Relaxed crystal structures

NiPtGe2 (P21/m), relaxed in r2SCAN:
{"group": "P2_1/m", "cell": {"a": 5.458, "b": 3.604, "c": 6.062, "beta": 90.04}, "sites": [["Ni", "2e", 0.0035, 0.25, 0.3036], ["Pt", "2e", 0.4999, 0.25, 0.1996], ["Ge", "2e", 0.1734, 0.25, 0.9118], ["Ge", "2e", 0.7105, 0.25, 0.5831]]}

NiPdGe2 (P21/m), relaxed in r2SCAN:
{"group": "P2_1/m", "cell": {"a": 5.555, "b": 3.518, "c": 6.035, "beta": 90.27}, "sites": [["Ni", "2e", 0.006, 0.25, 0.3077], ["Pd", "2e", 0.5016, 0.25, 0.1954], ["Ge", "2e", 0.1706, 0.25, 0.9143], ["Ge", "2e", 0.7109, 0.25, 0.5803]]}

PdPtSi2 (P21/m), relaxed in r2SCAN:
{"group": "P2_1/m", "cell": {"a": 5.581, "b": 3.557, "c": 6.019, "beta": 89.82}, "sites": [["Pd", "2e", -0.0013, 0.25, 0.3095], ["Pt", "2e", 0.4995, 0.25, 0.1955], ["Si", "2e", 0.1808, 0.25, 0.922], ["Si", "2e", 0.676, 0.25, 0.5798]]}

PdPtGe2 (P21/m), relaxed in r2SCAN:
{"group": "P2_1/m", "cell": {"a": 5.768, "b": 3.658, "c": 6.185, "beta": 89.84}, "sites": [["Pd", "2e", 0.0009, 0.25, 0.3091], ["Pt", "2e", 0.501, 0.25, 0.1954], ["Ge", "2e", 0.1904, 0.25, 0.9164], ["Ge", "2e", 0.6855, 0.25, 0.584]]}
